Relaxed structures from a DFT study of these cases:
- tetrakis(dimethylamido)hafnium adsorbed on a full inhibitor layer of butylphosphonic acid (bound by BuPO3H2 + OH* → PC4H10O3* + H2O; 4.7 per nm²) on amorphous Ta2O5 with 4.7 OH per nm²
- the reaction [C4H9O3P]H* + Hf(NMe2)4 → [C4H9O3P]Hf(NMe2)3* + HNMe2 (Hf(NMe2)4 = tetrakis(dimethylamido)hafnium) at a full inhibitor layer of butylphosphonic acid (bound by BuPO3H2 + OH* → PC4H10O3* + H2O; 4.7 per nm²) on amorphous Ta2O5 with 4.7 OH per nm²
- tetrakis(dimethylamido)hafnium adsorbed on a full inhibitor layer of butylphosphonic acid (bound by BuPO3H2 + OH* → PC4H10O3* + H2O; 4.7 per nm²), less one molecule per cell, on amorphous Ta2O5 with 4.7 OH per nm²
- the reaction [C4H9O3P]H* + Hf(NMe2)4 → [C4H9O3P]Hf(NMe2)3* + HNMe2 (Hf(NMe2)4 = tetrakis(dimethylamido)hafnium) at a full inhibitor layer of butylphosphonic acid (bound by BuPO3H2 + OH* → PC4H10O3* + H2O; 4.7 per nm²), less one molecule per cell, on amorphous Ta2O5 with 4.7 OH per nm²
- the reaction O-H* + Hf(NMe2)4 → O-Hf(NMe2)3* + HNMe2 (Hf(NMe2)4 = tetrakis(dimethylamido)hafnium) at a full inhibitor layer of butylphosphonic acid (bound by BuPO3H2 + OH* → PC4H10O3* + H2O; 4.7 per nm²), less one molecule per cell, on amorphous Ta2O5 with 4.7 OH per nm²

They can include metastable forms and reference structures, such as a clean host or a free molecule. Learned potentials proposed many of the starting structures, and made any amorphous part.

A slab (C28H81HfN4O76P5Ta24), relaxed in r2SCAN+rVV10 with the first 49 atoms held:
219
Lattice="11.1278 0 0 -0.443 11.4116 0 0 0 35" pbc="T T F"
H 3.724 9.519 6
H 2.882 7.387 6.176
O 2.842 9.295 6.318
O 2.924 6.495 6.567
H 0.595 9.244 6.573
H 1.854 0.684 7.546
O 0.745 9.534 7.479
H 6.773 5.905 7.679
O 9.882 7.999 7.74
O 7.698 6.181 7.752
O 4.599 10.291 7.785
O 2.536 0.328 8.125
O 4.84 5.154 8.054
Ta 2.679 9.712 8.248
Ta 3.183 6.081 8.387
O 7.596 0.341 8.471
O 9.711 10.951 8.577
H 5.228 4.593 8.747
O 1.61 5.16 8.701
O 10.525 2.332 8.774
O 10.202 5.142 8.752
Ta 9.133 6.652 8.841
O 3.209 7.957 8.753
Ta 5.841 0.005 9.033
O 1.934 2.64 8.963
Ta 10.502 9.309 9.037
O 4.866 1.625 9.154
Ta 9.224 1.087 9.33
Ta 0.371 3.85 9.551
O 7.918 2.576 9.663
O 1.227 9.525 9.707
Ta 3.028 1.444 9.814
O 8.508 8.423 9.819
O 3.427 10.754 9.916
O -0.254 7.551 10.129
O 3.652 5.793 10.381
O 8.093 5.995 10.474
O 5.946 4.169 10.618
O 5.814 10.594 10.649
Ta 7.89 4.029 10.814
O 9.86 3.814 10.904
O 9.649 0.663 11.041
O 5.704 8.032 10.97
O 10.435 9.963 11.014
O 1.763 1.004 11.234
O 3.557 2.826 11.165
O 1.224 3.877 11.188
Ta 7.494 7.897 11.373
O 2.809 8.551 11.393
Ta 0.8 8.445 11.531
Ta 4.308 4.614 11.577
Ta 4.339 9.545 11.592
Ta -0.251 11.355 12.296
O 1.326 6.795 12.419
O 10.074 7.979 12.53
O 7.53 9.456 12.518
O 11.039 1.982 12.582
O 8.056 3.707 12.621
O 3.701 11.026 12.62
Ta 1.999 2.608 12.701
O 0.949 9.896 12.773
O 5.419 5.408 12.918
Ta 10.092 3.566 12.982
O 2.895 4.629 12.984
O 7.763 6.804 12.957
O 10.485 5.393 13.278
O 4.865 8.795 13.297
O 1.645 0.797 13.714
O 3.577 2.226 13.667
O 9.699 10.94 13.693
O 0.88 3.717 13.9
Ta 1.463 5.719 13.945
Ta 9.713 7.108 14.112
Ta 8.039 10.09 14.195
Ta 3.495 0.334 14.269
Ta 6.633 5.828 14.3
H 8.681 1.436 14.515
O 8.106 0.649 14.625
O 9.306 3.049 14.645
O 2.968 6.92 14.57
O 0.263 7.142 14.835
O 5.296 0.764 14.872
Ta 4.122 8.279 14.959
O 8.825 8.603 14.995
O 3.145 9.882 15.007
O 8.499 5.737 15.057
O 5.832 7.178 15.254
O 6.608 4.332 15.384
O 6.567 10.107 15.425
O 1.476 5.198 15.986
Ta 6.66 0.554 16.113
H 10.942 0.288 16.233
O 3.027 0.805 16.233
Ta 8.392 3.853 16.177
O 7.158 2.314 16.384
O 10.179 4.8 16.589
H 9.437 9.612 16.889
O 4.299 8.262 16.97
P 0.403 5.273 17.075
H 6.457 7.263 17.111
H 0.015 9.513 17.226
C 10.808 0.094 17.303
O 9.434 2.456 17.334
O 5.205 0.247 17.485
C 10.215 9.991 17.549
O 8.131 0.233 17.594
P 3.71 0.662 17.585
O 0.175 6.719 17.637
H 0.932 7.352 17.715
H 0.568 0.497 17.801
P 9.413 1.033 17.91
H 4.09 2.98 17.858
O 7.805 4.758 17.859
H 0.816 3.216 18.005
O 6.894 7.124 17.979
O 2.071 8.608 18.128
P 3.464 8.037 18.246
H 2.264 10.12 18.22
C 0.868 4.221 18.432
C 3.604 2.201 18.454
H 2.536 2.418 18.455
H 4.196 5.952 18.515
O 3.327 6.514 18.539
O 2.497 11.082 18.496
O 5.397 5.117 18.562
P 6.789 5.665 18.578
H 1.903 4.441 18.695
H 9.72 8.443 18.912
C 9.854 9.529 18.964
H 4.798 9.758 19.12
H 8.874 9.937 19.234
H 10.036 4.421 19.338
O 9.663 1.135 19.434
C 4.415 8.83 19.552
H 6.722 0.271 19.74
C -0.049 4.319 19.659
H 5.288 8.191 19.711
C 4.13 2.176 19.889
H 5.214 2.305 19.876
H 0.661 9.283 19.906
C -0.252 9.863 20.044
H 0.016 10.919 20.026
H 7.514 2.616 20.107
H 8.949 0.926 20.218
H -0.004 3.36 20.184
H 0.1 6.406 20.195
H 8.225 6.594 20.242
H 3.926 1.201 20.346
H 3.705 4.242 20.307
C 7.431 5.84 20.253
H 7.918 4.883 20.454
C 0.327 5.43 20.635
H 2.394 3.141 20.68
C 3.48 3.261 20.739
H 2.943 9.916 20.678
C 6.925 0.068 20.798
H 1.411 5.413 20.791
H 2.184 7.561 20.782
C 3.667 9.115 20.856
H 6.776 10.432 20.887
H 10.478 9.64 21.039
H 0.414 1.519 21.144
H 5.491 5.516 21.125
C 7.66 2.35 21.164
N 7.997 0.93 21.3
C 6.383 6.116 21.333
H 6.061 7.161 21.287
H 5.989 0.22 21.353
H 8.485 2.965 21.54
C 2.941 7.929 21.479
H 3.638 7.099 21.636
H 4.389 9.509 21.582
H 6.752 2.612 21.716
H 9.665 5.283 21.86
H 1.693 0.615 21.965
C 10.75 5.277 21.977
C 0.879 1.341 22.114
C 3.913 3.216 22.196
H 4.969 3.473 22.306
H 1.331 2.278 22.466
H -0.107 4.33 22.457
H 3.772 2.217 22.62
H 1.539 9.105 22.628
C 6.876 5.816 22.746
H -0.12 6.086 22.664
H 9.14 8.183 22.656
H 3.338 3.92 22.803
H 7.218 4.775 22.796
C 2.278 8.315 22.794
H 6.646 8.754 22.866
H 7.754 6.43 22.968
Hf 9.053 0.513 23.071
N 11.03 0.851 23.056
H 1.766 7.468 23.254
H 10.282 9.302 23.403
N 8.287 9.958 23.43
H 3.013 8.692 23.512
C 9.271 8.897 23.482
H 4.952 5.383 23.65
H 6.216 10.277 23.647
C 6.947 9.462 23.652
H 6.244 1.097 23.812
C 5.801 6.051 23.8
H 5.42 7.073 23.755
C 0.482 0.518 24.345
H 0.801 11.142 24.256
N 8.157 1.72 24.442
H 6.309 2.747 24.428
H 9.202 8.329 24.422
C 6.715 1.734 24.57
H 6.856 8.942 24.617
H 0.95 1.39 24.824
H 6.186 5.883 24.808
H 10.84 0.145 25.038
H 9.865 2.651 25.231
H 8.428 3.681 25.177
C 8.781 2.653 25.356
H 6.378 1.38 25.556
H 8.559 2.411 26.406

A slab (C28H81HfN4O76P5Ta24), relaxed in r2SCAN+rVV10 with the first 49 atoms held:
219
Lattice="11.1278 0 0 -0.443 11.4116 0 0 0 35" pbc="T T F"
H 3.724 9.519 6
H 2.882 7.387 6.176
O 2.842 9.295 6.318
O 2.924 6.495 6.567
H 0.595 9.244 6.573
H 1.854 0.684 7.546
O 0.745 9.534 7.479
H 6.773 5.905 7.679
O 9.882 7.999 7.74
O 7.698 6.181 7.752
O 4.599 10.291 7.785
O 2.536 0.328 8.125
O 4.84 5.154 8.054
Ta 2.679 9.712 8.248
Ta 3.183 6.081 8.387
O 7.596 0.341 8.471
O 9.711 10.951 8.577
H 5.228 4.593 8.747
O 1.61 5.16 8.701
O 10.525 2.332 8.774
O 10.202 5.142 8.752
Ta 9.133 6.652 8.841
O 3.209 7.957 8.753
Ta 5.841 0.005 9.033
O 1.934 2.64 8.963
Ta 10.502 9.309 9.037
O 4.866 1.625 9.154
Ta 9.224 1.087 9.33
Ta 0.371 3.85 9.551
O 7.918 2.576 9.663
O 1.227 9.525 9.707
Ta 3.028 1.444 9.814
O 8.508 8.423 9.819
O 3.427 10.754 9.916
O -0.254 7.551 10.129
O 3.652 5.793 10.381
O 8.093 5.995 10.474
O 5.946 4.169 10.618
O 5.814 10.594 10.649
Ta 7.89 4.029 10.814
O 9.86 3.814 10.904
O 9.649 0.663 11.041
O 5.704 8.032 10.97
O 10.435 9.963 11.014
O 1.763 1.004 11.234
O 3.557 2.826 11.165
O 1.224 3.877 11.188
Ta 7.494 7.897 11.373
O 2.809 8.551 11.393
Ta 0.801 8.442 11.529
Ta 4.308 4.614 11.575
Ta 4.338 9.552 11.588
Ta -0.247 11.352 12.293
O 1.313 6.786 12.404
O 10.064 7.979 12.525
O 7.526 9.449 12.533
O 11.033 1.977 12.586
O 8.051 3.687 12.62
O 3.699 11.042 12.61
Ta 1.998 2.609 12.699
O 0.951 9.893 12.772
O 5.407 5.426 12.915
Ta 10.077 3.551 12.999
O 2.889 4.625 12.979
O 7.758 6.798 12.951
O 10.475 5.382 13.277
O 4.865 8.821 13.296
O 1.65 0.799 13.716
O 3.582 2.232 13.667
O 9.705 10.928 13.688
O 0.874 3.71 13.9
Ta 1.451 5.708 13.933
Ta 9.709 7.099 14.102
Ta 8.054 10.083 14.205
Ta 3.505 0.343 14.263
Ta 6.609 5.854 14.303
H 8.68 1.447 14.505
O 2.956 6.918 14.541
O 8.115 0.65 14.607
O 9.3 3.049 14.672
O 0.26 7.135 14.826
O 5.313 0.741 14.873
Ta 4.089 8.286 14.938
O 8.478 5.741 15.046
O 8.822 8.582 15.002
O 3.109 9.889 14.986
O 5.813 7.218 15.247
O 6.565 4.368 15.392
O 6.612 10.113 15.473
O 1.487 5.185 15.969
Ta 6.691 0.566 16.107
H 9.911 10.263 16.147
O 3.054 0.826 16.242
Ta 8.361 3.9 16.189
O 7.168 2.336 16.336
H 0.061 0.999 16.544
O 10.19 4.787 16.537
O 4.228 8.27 16.941
H 0.303 10.033 16.926
H 6.439 7.393 17.045
P 0.407 5.246 17.051
C 10.405 10.366 17.113
C 10.891 0.45 17.444
O 5.243 0.282 17.491
O 9.301 2.627 17.536
O 8.164 0.313 17.619
P 3.756 0.718 17.585
O 0.166 6.685 17.616
H 0.891 7.36 17.645
H 9.784 8.406 17.627
H 4.091 3.041 17.752
O 7.769 4.904 17.797
O 6.879 7.276 17.915
H 0.78 3.179 18.014
O 1.963 8.632 18.024
P 9.369 1.187 18.064
C 9.726 9.395 18.081
H 8.657 9.616 18.138
H 0.522 0.669 18.203
P 3.331 8.021 18.172
H 2.27 10.221 18.182
C 3.67 2.281 18.421
C 0.868 4.193 18.414
H 4.082 5.984 18.431
O 3.183 6.487 18.407
H 2.6 2.474 18.481
O 5.382 5.284 18.548
P 6.776 5.822 18.534
O 2.556 11.133 18.515
H 1.915 4.395 18.635
H 4.697 9.647 19.087
H 10.087 4.501 19.399
H 0.288 9.208 19.44
C 4.263 8.741 19.514
C 10.332 9.314 19.477
O 9.47 1.208 19.591
H 7.691 10.798 19.607
H 5.371 2.527 19.716
C 0.009 4.359 19.678
H 5.094 8.052 19.665
C 4.297 2.351 19.817
H 0.445 6.437 19.994
H 9.938 8.457 20.027
H 5.38 11.15 19.998
H 8.191 6.854 20.126
H 6.924 8.772 20.053
H 10.115 10.209 20.073
H 1.115 0.03 20.223
H 0.042 3.421 20.247
C 7.476 6.028 20.18
H 6.821 1.15 20.319
H 4.17 1.392 20.331
H 3.974 4.426 20.279
H 8.066 5.13 20.351
H 1.9 1.568 20.549
C 6.602 0.136 20.648
H 2.592 3.402 20.597
C 0.499 5.503 20.558
H 2.748 9.768 20.64
N 7.401 10.759 20.583
H 8.344 2.983 20.707
C 3.681 3.452 20.678
H 1.56 5.343 20.773
C 3.538 9.035 20.822
H 2.12 7.433 20.922
C 7.226 9.343 20.93
C 1.437 0.694 21.022
H 5.824 7.085 21.081
H 5.774 5.366 21.313
C 6.455 6.222 21.3
H 8.163 8.947 21.314
C 2.947 7.818 21.52
H 4.248 9.523 21.501
H 2.234 0.173 21.58
H 3.689 7.012 21.564
H 6.238 0.173 21.675
Hf 9.498 0.634 21.653
H 9.819 5.904 21.69
H 6.472 9.243 21.708
C 8.104 3.186 21.755
H 7.029 3.411 21.812
N 0.345 1.061 21.883
C 10.866 5.651 21.866
H 8.65 4.09 22.043
C 4.059 3.331 22.148
H 5.138 3.398 22.298
H 10.892 4.725 22.45
H 0.163 6.447 22.481
N 8.472 2.074 22.604
H 3.731 2.371 22.556
H 3.593 4.121 22.743
C 7.053 6.421 22.69
H 7.826 7.196 22.655
H 1.291 2.733 22.778
C 2.462 8.153 22.923
H 1.659 8.892 22.89
C 0.803 1.784 23.05
H 7.558 5.51 23.018
H -0.032 10.262 23.201
N 9.048 10.668 23.189
H 2.083 7.272 23.443
H 5.504 7.745 23.434
H 3.27 8.572 23.53
H 10.079 8.833 23.475
H 6.978 10.844 23.55
H 1.537 1.195 23.624
H -0.03 2.017 23.717
C 5.986 6.802 23.707
C 10.181 9.913 23.678
H 5.203 6.04 23.756
H 7.62 9.207 23.794
C 7.848 10.279 23.899
C 8.221 2.355 23.997
H 7.152 2.536 24.184
H 8.762 3.255 24.329
H 8.543 1.519 24.618
H 6.405 6.92 24.707
H 10.299 10.019 24.769
H 7.947 10.472 24.979

A slab (C26H74HfN3O76P5Ta24), relaxed in r2SCAN+rVV10 with the first 49 atoms held:
209
Lattice="11.1278 0 0 -0.443 11.4116 0 0 0 35" pbc="T T F"
H 3.724 9.519 6
H 2.882 7.387 6.176
O 2.842 9.295 6.318
O 2.924 6.495 6.567
H 0.595 9.244 6.573
H 1.854 0.684 7.546
O 0.745 9.534 7.479
H 6.773 5.905 7.679
O 9.882 7.999 7.74
O 7.698 6.181 7.752
O 4.599 10.291 7.785
O 2.536 0.328 8.125
O 4.84 5.154 8.054
Ta 2.679 9.712 8.248
Ta 3.183 6.081 8.387
O 7.596 0.341 8.471
O 9.711 10.951 8.577
H 5.228 4.593 8.747
O 1.61 5.16 8.701
O 10.525 2.332 8.774
O 10.202 5.142 8.752
Ta 9.133 6.652 8.841
O 3.209 7.957 8.753
Ta 5.841 0.005 9.033
O 1.934 2.64 8.963
Ta 10.502 9.309 9.037
O 4.866 1.625 9.154
Ta 9.224 1.087 9.33
Ta 0.371 3.85 9.551
O 7.918 2.576 9.663
O 1.227 9.525 9.707
Ta 3.028 1.444 9.814
O 8.508 8.423 9.819
O 3.427 10.754 9.916
O -0.254 7.551 10.129
O 3.652 5.793 10.381
O 8.093 5.995 10.474
O 5.946 4.169 10.618
O 5.814 10.594 10.649
Ta 7.89 4.029 10.814
O 9.86 3.814 10.904
O 9.649 0.663 11.041
O 5.704 8.032 10.97
O 10.435 9.963 11.014
O 1.763 1.004 11.234
O 3.557 2.826 11.165
O 1.224 3.877 11.188
Ta 7.494 7.897 11.373
O 2.809 8.551 11.393
Ta 0.8 8.447 11.531
Ta 4.309 4.613 11.576
Ta 4.335 9.552 11.59
Ta -0.251 11.359 12.29
O 1.326 6.798 12.419
O 10.085 7.983 12.536
O 7.533 9.453 12.517
O 11.03 1.986 12.58
O 8.054 3.7 12.625
O 3.683 11.033 12.612
Ta 1.993 2.614 12.698
O 0.952 9.901 12.77
O 5.421 5.407 12.921
Ta 10.081 3.562 12.998
O 2.894 4.633 12.981
O 7.77 6.803 12.956
O 10.482 5.392 13.269
O 4.858 8.814 13.298
O 1.635 0.805 13.715
O 3.569 2.232 13.664
O 9.699 10.941 13.682
O 0.876 3.719 13.9
Ta 1.464 5.717 13.941
Ta 9.714 7.103 14.111
Ta 8.047 10.087 14.19
Ta 3.484 0.339 14.263
Ta 6.629 5.843 14.303
H 8.661 1.439 14.478
O 8.079 0.654 14.556
O 2.965 6.931 14.57
O 9.312 3.052 14.678
O 5.291 0.766 14.839
O 0.261 7.123 14.848
Ta 4.116 8.292 14.958
O 8.825 8.595 14.993
O 3.132 9.897 15.012
O 8.503 5.733 15.058
O 5.83 7.204 15.237
O 6.588 4.367 15.414
O 6.572 10.108 15.417
O 1.509 5.168 15.974
Ta 6.662 0.557 16.069
H 9.958 10.464 16.107
O 3.037 0.856 16.233
Ta 8.372 3.877 16.194
O 7.166 2.321 16.33
O 10.213 4.765 16.595
H 0.312 10.094 16.916
H 0.226 1.067 16.969
O 4.318 8.289 16.964
P 0.443 5.229 17.068
C 10.404 10.396 17.101
H 6.45 7.378 17.153
H 9.783 8.38 17.349
O 5.216 0.235 17.443
O 8.152 0.245 17.517
O 9.296 2.566 17.545
P 3.741 0.704 17.574
O 0.235 6.674 17.638
C 10.873 0.398 17.691
H 0.975 7.325 17.656
H 4.215 3.007 17.835
O 7.801 4.86 17.824
C 9.693 9.312 17.904
H 0.877 3.174 18.036
O 6.898 7.222 18.009
H 8.623 9.526 17.96
P 9.271 1.132 18.083
O 2.081 8.687 18.091
P 3.471 8.119 18.244
H 2.273 10.192 18.217
C 0.949 4.191 18.429
C 3.741 2.239 18.456
H 2.685 2.497 18.531
O 5.398 5.208 18.545
H 4.198 6.042 18.542
O 2.502 11.155 18.499
H 0.357 0.437 18.598
H 1.998 4.417 18.628
P 6.792 5.746 18.572
O 3.333 6.607 18.585
H 4.758 9.898 19.073
H 0.21 9.002 19.296
C 10.252 9.108 19.303
H 10.181 4.453 19.451
C 4.413 8.963 19.521
O 9.128 1.18 19.627
C 0.114 4.345 19.708
H 9.838 8.199 19.75
H 5.312 8.36 19.667
H 5.445 2.289 19.788
C 4.357 2.188 19.858
H 0.494 6.437 20.014
H 9.989 9.932 19.971
C 7.457 5.892 20.233
H 8.296 6.594 20.186
H 4.158 1.216 20.325
H 0.191 3.412 20.285
H 4.042 4.263 20.304
H 7.883 4.91 20.461
C 0.581 5.507 20.58
H 2.687 3.232 20.711
C 3.781 3.294 20.739
H 7.738 8.932 20.715
H 2.911 9.993 20.658
H 0.447 11.212 20.744
H 1.649 5.381 20.79
C 3.682 9.238 20.837
H 1.883 1.254 20.866
H 2.253 7.634 20.86
H 6.974 10.513 20.872
H 5.96 7.234 21.012
H 5.641 5.549 21.33
C 6.441 6.295 21.297
C 1.284 0.543 21.449
C 7.506 9.731 21.434
C 3.042 8.027 21.506
H 4.399 9.695 21.532
Hf 9.473 0.765 21.578
H 3.776 7.221 21.607
H 9.875 5.783 21.713
H 9.015 3.434 21.837
C -0.186 5.626 21.888
H 1.966 0.008 22.124
H 9.795 8.463 22.142
N 8.701 10.268 22.057
N 0.215 1.192 22.19
C 4.246 3.211 22.182
H 5.333 3.291 22.249
H 6.801 9.333 22.178
H 7.333 3.588 22.354
H -0.081 4.724 22.497
H 0.174 6.47 22.481
H 3.96 2.256 22.634
C 8.308 3.171 22.638
H 7.835 7.226 22.632
C 7.042 6.477 22.684
N 8.252 1.742 22.829
H 1.351 2.866 22.809
H 3.816 4.011 22.791
H 1.646 9.094 22.773
C 9.483 9.299 22.784
C 2.464 8.376 22.87
H 7.528 5.555 23.007
C 0.724 2.064 23.224
H 10.381 9.773 23.185
H 2.073 7.494 23.381
H 5.515 7.83 23.426
H 8.651 3.698 23.541
H 3.222 8.825 23.518
H 8.92 8.878 23.629
H 6.329 1.67 23.704
C 6 6.892 23.712
H -0.098 2.523 23.776
H 5.214 6.137 23.801
C 7.36 1.341 23.892
H 1.345 1.508 23.941
H 7.362 0.254 23.99
H 6.442 7.032 24.7
H 7.67 1.771 24.855
